Relaxed surfaces of RuVPd (P4/nmm)

Miller indices refer to the conventional cell with roughly a = 2.8 Å, c = 10.6 Å. A slab's termination, or an adsorbate's site, needn't be the most stable one. Unless it was free, the lattice is the bulk crystal's, which may come from another functional.

A (001) slab (4 Pd, 4 Ru and 4 V atoms), relaxed in RPBE:
12
Lattice="3.8674 0 0 0 3.8726 0 0 0 23.9549" pbc="T T F"
Pd 0.967 0 7.318
Pd 2.901 1.936 7.318
V 2.901 0 9.17
V 0.967 1.936 9.17
Ru 0.967 0 11.032
Ru 2.901 1.936 11.032
Ru 2.901 0 12.923
Ru 0.967 1.936 12.923
V 0.967 0 14.785
V 2.901 1.936 14.785
Pd 2.901 0 16.637
Pd 0.967 1.936 16.637

A (001) slab with H added as an adsorbate (1 H, 8 Pd, 8 Ru and 8 V atoms), relaxed in RPBE with the first 16 atoms held:
25
Lattice="3.8674 3.8726 0 -3.8674 3.8726 0 0 0 23.9549" pbc="T T F"
Pd -0.967 1.936 6.068
Pd -2.901 3.873 6.068
Pd 0.967 3.873 6.068
Pd -0.967 5.809 6.068
V 0.967 1.936 7.92
V -0.967 3.873 7.92
V 2.901 3.873 7.92
V 0.967 5.809 7.92
Ru -0.967 1.936 9.782
Ru -2.901 3.873 9.782
Ru 0.967 3.873 9.782
Ru -0.967 5.809 9.782
Ru 0.967 1.936 11.673
Ru -0.967 3.873 11.673
Ru 2.901 3.873 11.673
Ru 0.967 5.809 11.673
V -0.967 1.933 13.534
V -2.898 3.873 13.546
V 0.964 3.873 13.487
V -0.967 5.812 13.534
Pd 0.967 1.948 15.39
Pd -0.954 3.873 15.391
Pd 2.888 3.873 15.391
Pd 0.967 5.797 15.39
H -2.903 3.873 15.728

A (001) slab with H added as an adsorbate (1 H, 8 Pd, 8 Ru and 8 V atoms), relaxed in RPBE with the first 16 atoms held:
25
Lattice="3.8674 3.8726 0 -3.8674 3.8726 0 0 0 23.9549" pbc="T T F"
Pd -0.967 1.936 6.068
Pd -2.901 3.873 6.068
Pd 0.967 3.873 6.068
Pd -0.967 5.809 6.068
V 0.967 1.936 7.92
V -0.967 3.873 7.92
V 2.901 3.873 7.92
V 0.967 5.809 7.92
Ru -0.967 1.936 9.782
Ru -2.901 3.873 9.782
Ru 0.967 3.873 9.782
Ru -0.967 5.809 9.782
Ru 0.967 1.936 11.673
Ru -0.967 3.873 11.673
Ru 2.901 3.873 11.673
Ru 0.967 5.809 11.673
V -0.977 1.926 13.499
V 0.977 3.883 13.499
V -2.897 3.875 13.553
V -0.971 5.806 13.553
Pd 0.959 1.945 15.413
Pd -0.959 3.863 15.413
Pd 2.897 3.877 15.365
Pd 0.971 5.804 15.365
H -1.934 4.841 16.478

A (001) slab with H added as an adsorbate (1 H, 8 Pd, 8 Ru and 8 V atoms), relaxed in RPBE with the first 16 atoms held:
25
Lattice="3.8674 3.8726 0 -3.8674 3.8726 0 0 0 23.9549" pbc="T T F"
Pd -0.967 1.936 6.068
Pd -2.901 3.873 6.068
Pd 0.967 3.873 6.068
Pd -0.967 5.809 6.068
V 0.967 1.936 7.92
V -0.967 3.873 7.92
V 2.901 3.873 7.92
V 0.967 5.809 7.92
Ru -0.967 1.936 9.782
Ru -2.901 3.873 9.782
Ru 0.967 3.873 9.782
Ru -0.967 5.809 9.782
Ru 0.967 1.936 11.673
Ru -0.967 3.873 11.673
Ru 2.901 3.873 11.673
Ru 0.967 5.809 11.673
V -0.952 1.936 13.564
V -2.901 3.888 13.564
V 0.967 3.857 13.564
V -0.982 5.809 13.564
Pd 0.967 1.936 15.399
Pd -0.967 3.873 15.42
Pd 2.901 3.873 15.42
Pd 0.967 5.809 15.383
H 0.967 1.936 17.021

A (001) slab with CO added as an adsorbate (1 C, 1 O, 8 Pd, 8 Ru and 8 V atoms), relaxed in RPBE with the first 16 atoms held:
26
Lattice="3.8674 3.8726 0 -3.8674 3.8726 0 0 0 23.9549" pbc="T T F"
Pd -0.967 1.936 6.068
Pd -2.901 3.873 6.068
Pd 0.967 3.873 6.068
Pd -0.967 5.809 6.068
V 0.967 1.936 7.92
V -0.967 3.873 7.92
V 2.901 3.873 7.92
V 0.967 5.809 7.92
Ru -0.967 1.936 9.782
Ru -2.901 3.873 9.782
Ru 0.967 3.873 9.782
Ru -0.967 5.809 9.782
Ru 0.967 1.936 11.673
Ru -0.967 3.873 11.673
Ru 2.901 3.873 11.673
Ru 0.967 5.809 11.673
V -0.941 1.933 13.546
V 0.967 3.847 13.545
V -2.901 3.892 13.547
V -0.993 5.806 13.546
Pd -0.966 3.869 15.375
Pd 2.899 3.869 15.375
Pd 0.967 5.806 15.367
Pd 0.967 1.934 15.631
C 0.967 1.949 17.596
O 0.967 1.96 18.75

A (001) slab with CO added as an adsorbate (1 C, 1 O, 8 Pd, 8 Ru and 8 V atoms), relaxed in RPBE with the first 16 atoms held:
26
Lattice="3.8674 3.8726 0 -3.8674 3.8726 0 0 0 23.9549" pbc="T T F"
Pd -0.967 1.936 6.068
Pd -2.901 3.873 6.068
Pd 0.967 3.873 6.068
Pd -0.967 5.809 6.068
V 0.967 1.936 7.92
V -0.967 3.873 7.92
V 2.901 3.873 7.92
V 0.967 5.809 7.92
Ru -0.967 1.936 9.782
Ru -2.901 3.873 9.782
Ru 0.967 3.873 9.782
Ru -0.967 5.809 9.782
Ru 0.967 1.936 11.673
Ru -0.967 3.873 11.673
Ru 2.901 3.873 11.673
Ru 0.967 5.809 11.673
V -0.969 1.936 13.528
V -2.9 3.876 13.536
V 0.96 3.866 13.529
V -0.965 5.81 13.534
Pd 2.893 3.876 15.365
Pd 0.969 5.803 15.365
Pd 0.98 1.92 15.478
Pd -0.987 3.889 15.478
C -1.943 4.832 17.102
O -1.95 4.83 18.268

A (001) slab (8 Pd, 8 Ru and 8 V atoms), relaxed in RPBE with the first 16 atoms held:
24
Lattice="3.8674 3.8726 0 -3.8674 3.8726 0 0 0 23.9549" pbc="T T F"
Pd -0.967 1.936 6.068
Pd -2.901 3.873 6.068
Pd 0.967 3.873 6.068
Pd -0.967 5.809 6.068
V 0.967 1.936 7.92
V -0.967 3.873 7.92
V 2.901 3.873 7.92
V 0.967 5.809 7.92
Ru -0.967 1.936 9.782
Ru -2.901 3.873 9.782
Ru 0.967 3.873 9.782
Ru -0.967 5.809 9.782
Ru 0.967 1.936 11.673
Ru -0.967 3.873 11.673
Ru 2.901 3.873 11.673
Ru 0.967 5.809 11.673
V -0.965 1.937 13.53
V -2.901 3.87 13.53
V 0.967 3.876 13.53
V -0.969 5.81 13.53
Pd 0.967 1.939 15.373
Pd -0.967 3.874 15.374
Pd 2.901 3.874 15.374
Pd 0.967 5.81 15.374
